Relaxed structures: P-31m PbSb2O6(11-20) on P63/mmc MoTe2(0001)

2 cells of PbSb2O6(11-20) on 9 of MoTe2(0001), with [1-10-1] along [11-20]; the film is strained by +0.1% and −0.6% in the plane and +0.1% along its normal. The learned potential PET-MAD placed the film on the substrate, for up to three pairs of terminations. DFT then relaxed up to 6 Å on each side of the interface, with the rest of the substrate held and the rest of the film rigid, and the same atoms of each slab alone.

The interface (36 Mo, 84 O, 14 Pb, 28 Sb and 72 Te atoms), relaxed in r2SCAN+rVV10:
234
Lattice="10.6375 0 0 -5.3187 9.2123 0 0 0 60.48" pbc="T T F"
Te 1.768 1.024 7.438
Te 5.314 1.024 7.438
Te 8.86 1.024 7.438
Te -0.005 4.094 7.438
Te 3.541 4.094 7.438
Te 7.087 4.094 7.438
Te -1.778 7.165 7.438
Te 1.768 7.165 7.438
Te 5.314 7.165 7.438
Mo -0.007 2.048 9.227
Mo 3.539 2.048 9.227
Mo 7.085 2.048 9.227
Mo -1.78 5.119 9.227
Mo 1.766 5.119 9.227
Mo 5.312 5.119 9.227
Mo -3.553 8.19 9.227
Mo -0.007 8.19 9.227
Mo 3.539 8.19 9.227
Te 1.767 1.024 11.021
Te 5.313 1.024 11.021
Te 8.859 1.024 11.021
Te -0.006 4.094 11.021
Te 3.54 4.094 11.021
Te 7.086 4.094 11.021
Te -1.779 7.165 11.021
Te 1.767 7.165 11.021
Te 5.313 7.165 11.021
Te 0 2.047 14.499
Te 3.546 2.047 14.499
Te 7.092 2.047 14.499
Te -1.773 5.118 14.499
Te 1.773 5.118 14.499
Te 5.319 5.118 14.499
Te -3.546 8.189 14.499
Te 0 8.189 14.499
Te 3.546 8.189 14.499
Mo 1.773 1.024 16.294
Mo 5.319 1.024 16.294
Mo 8.865 1.024 16.294
Mo 0 4.094 16.294
Mo 3.546 4.094 16.294
Mo 7.092 4.094 16.294
Mo -1.773 7.165 16.294
Mo 1.773 7.165 16.294
Mo 5.319 7.165 16.294
Te 0 2.047 18.09
Te 3.546 2.047 18.09
Te 7.092 2.047 18.09
Te -1.773 5.118 18.09
Te 1.773 5.118 18.09
Te 5.319 5.118 18.09
Te -3.546 8.189 18.09
Te 0 8.189 18.09
Te 3.546 8.189 18.09
Te 1.773 1.024 21.619
Te 5.319 1.024 21.619
Te 8.865 1.024 21.619
Te 0 4.094 21.619
Te 3.546 4.094 21.619
Te 7.092 4.094 21.619
Te -1.773 7.165 21.619
Te 1.773 7.165 21.619
Te 5.319 7.165 21.619
Mo 0 2.047 23.414
Mo 3.546 2.047 23.414
Mo 7.092 2.047 23.414
Mo -1.773 5.118 23.414
Mo 1.773 5.118 23.414
Mo 5.319 5.118 23.414
Mo -3.546 8.189 23.414
Mo 0 8.189 23.414
Mo 3.546 8.189 23.414
Te 1.773 1.024 25.209
Te 5.319 1.024 25.209
Te 8.865 1.024 25.209
Te 0 4.094 25.209
Te 3.546 4.094 25.209
Te 7.092 4.094 25.209
Te -1.773 7.165 25.209
Te 1.773 7.165 25.209
Te 5.319 7.165 25.209
Te -0.029 2.053 28.712
Te 3.505 2.071 28.704
Te 7.066 2.055 28.707
Te -1.797 5.128 28.701
Te 1.752 5.133 28.735
Te 5.293 5.126 28.726
Te -3.569 8.193 28.717
Te -0.026 8.196 28.721
Te 3.514 8.197 28.72
Mo 1.751 1.034 30.506
Mo 8.836 1.032 30.51
Mo 5.269 1.05 30.489
Mo -0.043 4.103 30.502
Mo 3.527 4.093 30.529
Mo 7.083 4.102 30.503
Mo -1.797 7.159 30.513
Mo 1.746 7.187 30.53
Mo 5.29 7.18 30.511
Te 3.509 2.048 32.326
Te 7.044 2.046 32.28
Te -0.021 2.059 32.291
Te -1.8 5.117 32.324
Te 1.737 5.117 32.28
Te 5.324 5.13 32.292
Te -3.565 8.188 32.287
Te -0.04 8.237 32.289
Te 3.523 8.207 32.316
O 8.702 2.225 34.947
O 0.969 0.493 34.964
O 3.574 5.018 34.963
O 0.619 6.672 34.963
O 5.925 3.233 35.444
O -2.082 7.83 35.454
Pb 9.454 0.178 35.817
Pb 1.443 4.687 35.844
Sb 2.513 0.375 36.007
Sb 7.81 3.482 36.001
Sb 5.141 4.976 35.978
Sb -0.18 8.024 35.976
O 4.477 0.697 36.197
O 7.103 5.34 36.208
O 4.805 6.722 36.938
O 1.504 8.61 36.926
O 2.207 2.118 36.976
O -1.17 4.08 36.982
O 7.532 2.568 37.718
O 4.544 4.294 37.724
O -0.467 7.181 37.728
O -3.446 8.903 37.733
O -0.546 1.259 37.874
O 2.095 5.833 37.885
Sb 1.329 1.41 38.604
Pb 5.231 2.05 38.55
Sb -1.351 2.959 38.603
Sb 3.978 6.008 38.593
Pb -2.75 6.655 38.556
Sb 1.3 7.549 38.591
O 0.541 3.141 39.192
O 3.191 7.739 39.183
O 5.649 6.278 39.645
O 0.699 9.133 39.642
O 2.999 1.672 39.653
O -1.961 4.533 39.656
O 8.593 2.057 40.248
O 3.555 4.965 40.249
O 0.61 6.662 40.249
O 0.894 0.365 40.251
O 6.034 3.449 40.623
O -1.944 8.055 40.623
Sb 2.601 0.569 41.263
Sb 7.919 3.638 41.262
Pb 1.273 4.407 41.265
Sb 5.261 5.175 41.263
Sb -0.059 8.245 41.262
Pb 3.932 9.013 41.265
O 4.485 0.759 41.901
O 7.144 5.365 41.901
O 2.013 2.187 42.274
O -1.02 3.933 42.272
O 4.673 6.793 42.274
O 1.64 8.539 42.272
O 7.549 2.579 42.914
O 4.519 4.323 42.911
O -0.429 7.186 42.914
O -3.459 8.929 42.911
O -0.614 1.146 43.284
O 2.045 5.752 43.284
Sb 1.271 1.335 43.923
Pb 5.262 2.103 43.925
Sb -1.388 2.872 43.923
Sb 3.93 5.941 43.923
Pb -2.716 6.71 43.925
Sb 1.272 7.478 43.923
O 0.496 3.062 44.561
O 3.155 7.668 44.561
O 2.969 1.63 44.933
O -1.976 4.49 44.935
O 5.629 6.236 44.933
O 0.684 9.096 44.935
O 0.901 0.276 45.574
O 8.508 2.02 45.572
O 3.56 4.883 45.574
O 0.53 6.626 45.572
O 6.034 3.449 45.944
O -1.944 8.055 45.944
Sb 2.601 0.569 46.584
Sb 7.919 3.638 46.583
Pb 1.273 4.407 46.586
Sb 5.261 5.175 46.584
Sb -0.059 8.245 46.583
Pb 3.932 9.013 46.586
O 4.485 0.759 47.222
O 7.144 5.365 47.222
O 2.013 2.187 47.595
O -1.02 3.933 47.593
O 4.673 6.793 47.595
O 1.64 8.539 47.593
O 7.552 2.555 48.208
O 4.509 4.314 48.208
O -0.426 7.162 48.208
O -3.469 8.92 48.208
O -0.607 1.147 48.613
O 2.052 5.753 48.613
Sb 1.271 1.306 49.253
Pb 5.298 2.165 49.277
Sb -1.41 2.852 49.251
Sb 3.931 5.912 49.253
Pb -2.68 6.771 49.277
Sb 1.249 7.458 49.251
O 0.471 3.017 49.988
O 3.13 7.623 49.988
O 3.024 1.683 50.15
O -1.964 4.56 50.145
O 5.684 6.289 50.15
O 0.695 9.166 50.145
O 1.052 0.206 50.887
O 8.384 2.114 50.886
O 3.711 4.812 50.887
O 0.406 6.72 50.886
O 6.07 3.502 51.642
O -1.908 8.108 51.642
Sb 2.728 0.77 51.869
Sb 8.034 3.848 51.867
Sb 5.387 5.376 51.869
Sb 0.056 8.454 51.867
Pb 1.041 4.001 52.161
Pb 3.7 8.607 52.161
O 4.61 0.975 52.451
O 7.269 5.581 52.451
O 1.875 1.998 52.989
O -1.113 3.724 52.986
O 4.534 6.605 52.989
O 1.546 8.33 52.986

The strained slab of P-31m PbSb2O6(11-20) alone (84 O, 14 Pb and 28 Sb atoms), relaxed in r2SCAN+rVV10:
126
Lattice="10.6375 0 0 -5.3187 9.2123 0 0 0 32" pbc="T T F"
O 0.998 0.52 6.963
O 8.647 2.246 6.963
O 3.657 5.126 6.96
O 0.668 6.852 6.96
O 5.902 3.251 7.529
O -2.077 7.858 7.53
Pb 9.496 0.266 7.785
Pb 1.519 4.874 7.784
Sb 2.488 0.389 8.073
Sb 7.789 3.471 8.073
Sb 5.147 4.995 8.071
Sb -0.19 8.077 8.071
O 4.451 0.739 8.273
O 7.11 5.346 8.273
O 2.161 2.125 9.042
O -1.182 4.056 9.043
O 4.823 6.73 9.042
O 1.475 8.663 9.043
O 7.504 2.563 9.792
O 4.505 4.296 9.791
O -0.475 7.171 9.791
O -3.474 8.902 9.792
O -0.569 1.257 9.916
O 2.09 5.863 9.916
Pb 5.207 2.051 10.629
Pb -2.771 6.656 10.629
Sb 1.303 1.407 10.673
Sb -1.376 2.952 10.673
Sb 3.962 6.012 10.672
Sb 1.283 7.558 10.672
O 0.508 3.123 11.285
O 3.166 7.728 11.286
O 2.973 1.66 11.728
O -1.991 4.526 11.728
O 5.632 6.266 11.728
O 0.668 9.131 11.728
O 0.87 0.354 12.321
O 8.566 2.049 12.32
O 3.529 4.962 12.321
O 0.588 6.656 12.32
O 6.009 3.441 12.702
O -1.969 8.047 12.702
Sb 2.576 0.561 13.341
Sb 7.894 3.63 13.341
Pb 1.247 4.398 13.343
Sb 5.235 5.167 13.341
Sb -0.084 8.236 13.341
Pb 3.907 9.005 13.343
O 4.459 0.751 13.98
O 7.119 5.357 13.98
O 1.988 2.179 14.353
O -1.045 3.925 14.351
O 4.647 6.785 14.353
O 1.614 8.531 14.351
O 7.524 2.571 14.993
O 4.494 4.315 14.99
O -0.454 7.177 14.993
O -3.484 8.921 14.99
O -0.639 1.138 15.362
O 2.02 5.744 15.362
Sb 1.245 1.327 16.002
Pb 5.236 2.095 16.004
Sb -1.413 2.864 16.002
Sb 3.905 5.933 16.002
Pb -2.742 6.702 16.004
Sb 1.246 7.47 16.002
O 0.47 3.054 16.64
O 3.13 7.66 16.64
O 2.944 1.622 17.012
O -2.001 4.482 17.014
O 5.603 6.228 17.012
O 0.658 9.088 17.014
O 0.876 0.268 17.653
O 8.483 2.011 17.651
O 3.535 4.874 17.653
O 0.505 6.618 17.651
O 6.009 3.441 18.023
O -1.969 8.047 18.023
Sb 2.576 0.561 18.662
Sb 7.894 3.63 18.662
Pb 1.247 4.398 18.664
Sb 5.235 5.167 18.662
Sb -0.084 8.236 18.662
Pb 3.907 9.005 18.664
O 4.459 0.751 19.301
O 7.119 5.357 19.301
O 1.988 2.179 19.674
O -1.045 3.925 19.672
O 4.647 6.785 19.674
O 1.614 8.531 19.672
O 7.526 2.547 20.286
O 4.483 4.305 20.287
O -0.452 7.153 20.286
O -3.495 8.912 20.287
O -0.632 1.139 20.692
O 2.027 5.745 20.692
Sb 1.246 1.298 21.331
Sb -1.435 2.844 21.33
Sb 3.905 5.904 21.331
Sb 1.224 7.45 21.33
Pb 5.273 2.157 21.355
Pb -2.705 6.763 21.355
O 0.446 3.009 22.066
O 3.105 7.615 22.066
O 2.999 1.675 22.228
O -1.99 4.551 22.224
O 5.658 6.281 22.228
O 0.67 9.158 22.224
O 1.027 0.198 22.966
O 8.359 2.106 22.964
O 3.686 4.804 22.966
O 0.381 6.712 22.964
O 6.044 3.494 23.72
O -1.934 8.1 23.72
Sb 2.703 0.762 23.948
Sb 8.009 3.84 23.945
Sb 5.362 5.368 23.948
Sb 0.031 8.446 23.945
Pb 1.016 3.993 24.24
Pb 3.675 8.599 24.24
O 4.585 0.967 24.529
O 7.244 5.573 24.529
O 1.849 1.99 25.068
O -1.138 3.716 25.065
O 4.509 6.597 25.068
O 1.521 8.322 25.065
